Relaxed structures: Im-3m Na(110) on P63/mmc MnSb(10-10)

6 cells of Na(110) on 3 of MnSb(10-10), with [1-11] along [1-21-3]; the film is strained by −1.4% and −2.6% in the plane and +1.9% along its normal. The learned potential PET-MAD placed the film on the substrate, for up to three pairs of terminations. DFT then relaxed up to 6 Å on each side of the interface, with the rest of the substrate held and the rest of the film rigid, and the same atoms of each slab alone.

The interface (Mn24Na24Sb24), relaxed in r2SCAN+rVV10:
72
Lattice="4.1246 5.7632 0 -8.2493 5.7632 0 0 0 38.4" pbc="T T F"
Sb 0 1.441 7.193
Sb -4.125 7.204 7.193
Sb 0 7.204 7.193
Mn -2.062 2.882 8.384
Mn 2.062 2.882 8.384
Mn -6.187 5.763 8.384
Mn -2.062 5.763 8.384
Mn 2.062 5.763 8.384
Mn -2.062 8.645 8.384
Sb -4.125 4.322 9.575
Sb 0 4.322 9.575
Sb -4.125 10.086 9.575
Sb -2.062 1.441 10.765
Sb -6.187 7.204 10.765
Sb -2.062 7.204 10.765
Mn 0 0 11.956
Mn -4.125 2.882 11.956
Mn 0 2.882 11.956
Mn -4.125 5.763 11.956
Mn 0 5.763 11.956
Mn -4.125 8.645 11.956
Sb -6.187 4.322 13.147
Sb -2.062 4.322 13.147
Sb 2.062 4.322 13.147
Sb 0 1.441 14.338
Sb -4.125 7.204 14.338
Sb 0 7.204 14.338
Mn -2.063 2.879 15.525
Mn 2.061 2.879 15.524
Mn -6.186 5.766 15.525
Mn -2.061 5.766 15.524
Mn 2.063 5.766 15.525
Mn -2.064 8.642 15.525
Sb -4.125 4.322 16.667
Sb 0 4.323 16.669
Sb -4.125 10.086 16.667
Sb -2.062 1.441 17.91
Sb -6.187 7.205 17.907
Sb -2.062 7.204 17.907
Mn -4.126 2.894 19.063
Mn -0.001 2.896 19.065
Mn -4.122 5.751 19.062
Mn 0.001 5.75 19.065
Mn -4.127 8.658 19.062
Mn -4.123 11.515 19.062
Sb -6.187 4.323 20.279
Sb -2.064 4.32 20.286
Sb 2.064 4.327 20.285
Na -6.154 7.204 21.393
Na -2.078 7.208 21.396
Na -2.047 1.445 21.459
Na 0.008 4.355 22.548
Na -4.132 4.343 22.555
Na -4.112 10.087 22.554
Na 0.638 1.877 25.036
Na -0.593 6.858 25.049
Na -4.101 7.242 25.1
Na -2.3 3.668 25.419
Na 2.336 5.082 25.415
Na -6.179 4.369 25.453
Na -2.066 1.488 28.25
Na -0.004 4.369 28.25
Na -3.441 5.33 28.25
Na -6.878 6.29 28.25
Na -1.378 8.211 28.25
Na -4.816 9.172 28.25
Na 0.692 2.451 31.198
Na -2.745 3.411 31.198
Na -6.183 4.372 31.198
Na 2.754 5.332 31.198
Na -0.683 6.293 31.198
Na -4.12 7.253 31.198

The strained slab of Im-3m Na(110) alone (Na24), relaxed in r2SCAN+rVV10:
24
Lattice="4.1246 5.7632 0 -8.2493 5.7632 0 0 0 22.4" pbc="T T F"
Na -2.055 1.496 6.765
Na 0.007 4.377 6.765
Na -3.43 5.338 6.765
Na -6.867 6.298 6.765
Na -1.367 8.22 6.765
Na -4.805 9.18 6.765
Na 0.687 2.455 9.708
Na -2.75 3.416 9.708
Na -6.187 4.376 9.708
Na 2.75 5.337 9.708
Na -0.688 6.297 9.708
Na -4.125 7.258 9.708
Na -2.066 1.49 12.687
Na -0.004 4.372 12.687
Na -3.441 5.332 12.687
Na -6.878 6.293 12.687
Na -1.379 8.214 12.687
Na -4.816 9.175 12.687
Na 0.692 2.453 15.635
Na -2.746 3.414 15.635
Na -6.183 4.375 15.635
Na 2.754 5.335 15.635
Na -0.683 6.295 15.635
Na -4.12 7.256 15.635
